Relaxed structures from a DFT study of N on Si's site in Si3N4 (P63/m)

They can include metastable forms, forms that only their symmetry keeps from distorting, and reference structures, such as a clean host or a free molecule. Many lattices were held, and may come from another functional. Learned potentials proposed many of the starting structures, and made any amorphous part.

A supercell with the defect (49 N and 35 Si atoms, charge +1), relaxed in r2SCAN:
84
Lattice="3.8027 -6.5865 -5.8122 3.8027 6.5865 -5.8122 7.6055 0 5.8122" pbc="T T T"
N 6.276 -1.939 -9.457
N 6.563 2.177 -9.454
Si 5.406 -1.51 -7.999
Si 10.042 -1.202 -8.032
N 8.968 1.874 -8.044
Si 7.398 2.63 -8.013
N 9.997 -0.21 -6.583
Si 9.799 1.52 -6.556
N 6.573 2.179 -6.555
Si 7.807 -2.693 -6.53
N 6.234 -1.969 -6.543
Si 5.174 1.154 -6.54
N 5.148 -4.625 -5.089
Si 3.565 -3.905 -5.089
N 3.801 -2.195 -5.079
N 8.63 -2.198 -5.086
N 11.423 -2.195 -5.094
Si 5.394 -1.52 -5.088
Si 13.01 -1.504 -5.086
Si 10.03 -1.161 -5.107
N 5.209 0.208 -5.086
N 12.79 0.215 -5.089
N 8.937 2.041 -5.106
Si 7.318 2.705 -5.093
N 4.998 4.464 -5.088
N 7.444 4.503 -5.083
N 6.218 5.389 -5.085
N 6.178 6.258 -3.807
Si 6.01 -5.111 -3.695
N 9.982 -0.196 -3.656
N 3.819 2.23 -3.653
N 7.589 -4.413 -3.637
N 10.396 -4.409 -3.624
Si 7.811 -2.682 -3.627
N 6.227 -1.976 -3.633
N 2.438 -0.21 -3.572
Si 5.181 1.154 -3.633
Si 12.761 1.164 -3.638
Si 9.791 1.536 -3.646
N 6.578 2.185 -3.624
N 11.384 2.213 -3.64
Si 4.061 3.942 -3.619
N 9.991 4.624 -3.648
Si 11.205 -3.925 -2.167
N 3.821 -2.239 -2.16
N 8.612 -2.163 -2.172
N 11.423 -2.202 -2.194
Si 5.394 -1.522 -2.183
Si 10.031 -1.148 -2.185
N 5.196 0.204 -2.179
N 12.797 0.214 -2.184
N 8.988 1.97 -2.171
Si 7.405 2.663 -2.172
N 4.837 4.395 -2.163
N 7.627 4.379 -2.183
Si 9.209 5.079 -2.17
Si 2.445 -1.215 -2.134
Si 8.962 -5.419 -0.726
N 7.58 -4.373 -0.727
N 10.37 -4.403 -0.727
Si 7.795 -2.653 -0.718
N 6.184 -1.971 -0.707
N 10.024 -0.194 -0.718
Si 5.193 1.16 -0.729
Si 2.204 1.474 -0.671
Si 9.829 1.534 -0.713
N 3.786 2.167 -0.729
N 6.593 2.176 -0.722
N 11.425 2.238 -0.697
Si 11.665 3.949 -0.745
N 10.077 4.651 -0.715
N 2.385 -0.331 -0.552
N 8.611 -2.142 0.728
Si 5.342 -1.466 0.728
Si 10.035 -1.143 0.747
N 5.209 0.234 0.729
N 8.99 1.963 0.749
Si 7.405 2.673 0.735
Si 7.789 -2.659 2.16
Si 5.191 1.165 2.186
Si 9.834 1.516 2.202
N 8.618 -2.161 3.608
N 5.19 0.212 3.634
N 8.982 1.896 3.675

A supercell with the defect (49 N and 35 Si atoms, charge +1), relaxed in HSE06:
84
Lattice="3.8027 -6.5865 -5.8122 3.8027 6.5865 -5.8122 7.6055 0 5.8122" pbc="T T T"
N 6.277 -1.94 -9.458
N 6.561 2.177 -9.456
Si 5.407 -1.511 -8
Si 10.044 -1.203 -8.037
N 8.968 1.867 -8.047
Si 7.398 2.628 -8.015
N 9.999 -0.21 -6.587
Si 9.797 1.521 -6.556
N 6.572 2.182 -6.556
Si 7.807 -2.696 -6.529
N 6.234 -1.971 -6.544
Si 5.173 1.155 -6.539
N 5.147 -4.627 -5.088
Si 3.563 -3.904 -5.09
N 3.801 -2.195 -5.08
N 8.63 -2.199 -5.085
N 11.423 -2.195 -5.096
Si 5.394 -1.521 -5.089
Si 13.01 -1.504 -5.086
Si 10.031 -1.161 -5.11
N 5.209 0.207 -5.085
N 12.79 0.215 -5.088
N 8.934 2.044 -5.106
Si 7.314 2.713 -5.094
N 5.005 4.484 -5.088
N 7.431 4.512 -5.084
N 6.212 5.394 -5.086
N 6.18 6.246 -3.827
Si 6.01 -5.117 -3.698
N 9.982 -0.195 -3.658
N 3.821 2.233 -3.655
N 7.588 -4.417 -3.637
N 10.397 -4.408 -3.624
Si 7.812 -2.685 -3.627
N 6.228 -1.977 -3.634
N 2.44 -0.21 -3.569
Si 5.18 1.155 -3.632
Si 12.759 1.164 -3.637
Si 9.79 1.537 -3.647
N 6.576 2.188 -3.625
N 11.382 2.214 -3.639
Si 4.065 3.945 -3.62
N 9.989 4.623 -3.649
Si 11.206 -3.925 -2.167
N 3.822 -2.241 -2.161
N 8.612 -2.164 -2.172
N 11.423 -2.202 -2.195
Si 5.395 -1.523 -2.184
Si 10.032 -1.148 -2.186
N 5.196 0.203 -2.178
N 12.798 0.214 -2.182
N 8.988 1.97 -2.17
Si 7.405 2.664 -2.173
N 4.837 4.396 -2.162
N 7.628 4.379 -2.183
Si 9.21 5.078 -2.169
Si 2.447 -1.217 -2.13
Si 8.96 -5.418 -0.725
N 7.579 -4.372 -0.726
N 10.369 -4.403 -0.728
Si 7.795 -2.653 -0.717
N 6.182 -1.971 -0.706
N 10.024 -0.193 -0.719
Si 5.194 1.159 -0.728
Si 2.204 1.469 -0.668
Si 9.831 1.536 -0.712
N 3.785 2.162 -0.728
N 6.592 2.177 -0.723
N 11.427 2.241 -0.692
Si 11.668 3.952 -0.742
N 10.079 4.65 -0.714
N 2.386 -0.344 -0.535
N 8.611 -2.141 0.729
Si 5.335 -1.467 0.728
Si 10.036 -1.142 0.748
N 5.213 0.234 0.73
Si 7.405 2.674 0.735
N 8.991 1.963 0.751
Si 7.788 -2.658 2.16
Si 5.193 1.164 2.187
Si 9.836 1.518 2.204
N 8.618 -2.159 3.609
N 5.191 0.211 3.636
N 8.983 1.892 3.677

A supercell with the defect (49 N and 35 Si atoms, charge +1), relaxed in PBEsol:
84
Lattice="3.8027 -6.5865 -5.8122 3.8027 6.5865 -5.8122 7.6055 0 5.8122" pbc="T T T"
N 6.287 -1.947 -9.458
N 6.546 2.177 -9.455
Si 5.414 -1.524 -8
Si 10.053 -1.184 -8.038
N 8.957 1.873 -8.048
Si 7.384 2.63 -8.015
N 10 -0.194 -6.585
Si 9.79 1.538 -6.555
N 6.558 2.181 -6.556
Si 7.823 -2.699 -6.532
N 6.244 -1.98 -6.544
Si 5.164 1.143 -6.54
N 5.136 -4.62 -5.089
Si 3.549 -3.903 -5.089
N 3.802 -2.195 -5.078
N 8.645 -2.201 -5.087
N 11.423 -2.195 -5.096
Si 5.402 -1.535 -5.089
Si 13.015 -1.517 -5.086
Si 10.039 -1.149 -5.11
N 5.207 0.194 -5.086
N 12.782 0.203 -5.089
N 8.924 2.063 -5.107
Si 7.297 2.721 -5.093
N 5.021 4.471 -5.088
N 7.431 4.514 -5.082
N 6.227 5.4 -5.085
N 6.185 6.258 -3.828
Si 6.004 -5.11 -3.698
N 9.983 -0.181 -3.659
N 3.82 2.233 -3.657
N 7.588 -4.418 -3.637
N 10.382 -4.41 -3.623
Si 7.828 -2.689 -3.627
N 6.238 -1.988 -3.634
N 2.451 -0.196 -3.567
Si 5.171 1.142 -3.634
Si 12.748 1.153 -3.638
Si 9.782 1.554 -3.648
N 6.563 2.186 -3.623
N 11.382 2.215 -3.639
Si 4.08 3.943 -3.625
N 9.997 4.612 -3.648
Si 11.191 -3.924 -2.166
N 3.824 -2.241 -2.157
N 8.625 -2.16 -2.172
N 11.424 -2.203 -2.197
Si 5.403 -1.536 -2.184
Si 10.041 -1.135 -2.186
N 5.192 0.19 -2.18
N 12.793 0.202 -2.184
N 8.978 1.981 -2.17
Si 7.389 2.667 -2.171
N 4.851 4.399 -2.164
N 7.628 4.381 -2.183
Si 9.217 5.064 -2.167
Si 2.458 -1.2 -2.126
Si 8.95 -5.429 -0.726
N 7.579 -4.37 -0.725
N 10.354 -4.404 -0.727
Si 7.811 -2.652 -0.717
N 6.191 -1.984 -0.706
N 10.033 -0.18 -0.718
Si 5.185 1.145 -0.729
Si 2.198 1.475 -0.669
Si 9.825 1.549 -0.713
N 3.784 2.161 -0.733
N 6.578 2.174 -0.721
N 11.426 2.24 -0.694
Si 11.684 3.949 -0.739
N 10.089 4.643 -0.713
N 2.395 -0.332 -0.531
N 8.625 -2.133 0.73
Si 5.339 -1.486 0.729
N 5.208 0.219 0.729
Si 7.389 2.675 0.736
Si 10.047 -1.128 0.75
N 8.981 1.972 0.751
Si 7.804 -2.657 2.162
Si 5.184 1.15 2.186
Si 9.83 1.532 2.204
N 8.63 -2.151 3.61
N 5.183 0.198 3.635
N 8.971 1.897 3.677

A supercell with the defect (49 N and 35 Si atoms, charge +1), relaxed in RPBE:
84
Lattice="3.8027 -6.5865 -5.8122 3.8027 6.5865 -5.8122 7.6055 0 5.8122" pbc="T T T"
N 6.287 -1.942 -9.458
N 6.55 2.174 -9.455
Si 5.414 -1.521 -8
Si 10.05 -1.186 -8.033
N 8.956 1.87 -8.046
Si 7.386 2.629 -8.014
N 9.997 -0.197 -6.582
Si 9.791 1.535 -6.555
N 6.563 2.176 -6.555
Si 7.82 -2.697 -6.531
N 6.244 -1.975 -6.544
Si 5.166 1.144 -6.54
N 5.136 -4.623 -5.089
Si 3.551 -3.904 -5.089
N 3.802 -2.195 -5.079
N 8.641 -2.196 -5.086
N 11.423 -2.195 -5.095
Si 5.401 -1.532 -5.089
Si 13.015 -1.514 -5.086
Si 10.037 -1.15 -5.108
N 5.21 0.197 -5.086
N 12.787 0.205 -5.089
N 8.926 2.056 -5.106
Si 7.303 2.713 -5.093
N 5.01 4.466 -5.088
N 7.441 4.507 -5.082
N 6.223 5.398 -5.085
N 6.177 6.264 -3.813
Si 6.004 -5.108 -3.696
N 9.979 -0.184 -3.658
N 3.818 2.232 -3.656
N 7.588 -4.416 -3.636
N 10.386 -4.413 -3.623
Si 7.825 -2.686 -3.627
N 6.238 -1.983 -3.634
N 2.446 -0.198 -3.57
Si 5.173 1.143 -3.633
Si 12.752 1.154 -3.638
Si 9.783 1.55 -3.648
N 6.568 2.18 -3.623
N 11.383 2.214 -3.639
Si 4.075 3.943 -3.623
N 9.999 4.616 -3.647
Si 11.193 -3.925 -2.166
N 3.823 -2.241 -2.158
N 8.622 -2.156 -2.173
N 11.424 -2.203 -2.197
Si 5.402 -1.533 -2.184
Si 10.039 -1.137 -2.186
N 5.196 0.192 -2.18
N 12.796 0.203 -2.184
N 8.978 1.976 -2.17
Si 7.391 2.665 -2.171
N 4.848 4.401 -2.163
N 7.627 4.381 -2.183
Si 9.216 5.067 -2.168
Si 2.455 -1.201 -2.131
Si 8.953 -5.428 -0.726
N 7.579 -4.371 -0.726
N 10.358 -4.407 -0.727
Si 7.809 -2.651 -0.718
N 6.193 -1.979 -0.707
N 10.028 -0.182 -0.719
Si 5.187 1.147 -0.729
Si 2.198 1.477 -0.671
Si 9.824 1.545 -0.713
N 3.785 2.163 -0.732
N 6.582 2.171 -0.721
N 11.425 2.239 -0.695
Si 11.679 3.95 -0.741
N 10.089 4.648 -0.713
N 2.388 -0.325 -0.545
N 8.62 -2.13 0.729
Si 5.345 -1.483 0.729
Si 10.044 -1.13 0.748
N 5.212 0.221 0.729
N 8.98 1.966 0.75
Si 7.391 2.673 0.735
Si 7.802 -2.657 2.161
Si 5.185 1.152 2.187
Si 9.829 1.528 2.203
N 8.627 -2.149 3.609
N 5.187 0.2 3.635
N 8.97 1.894 3.675
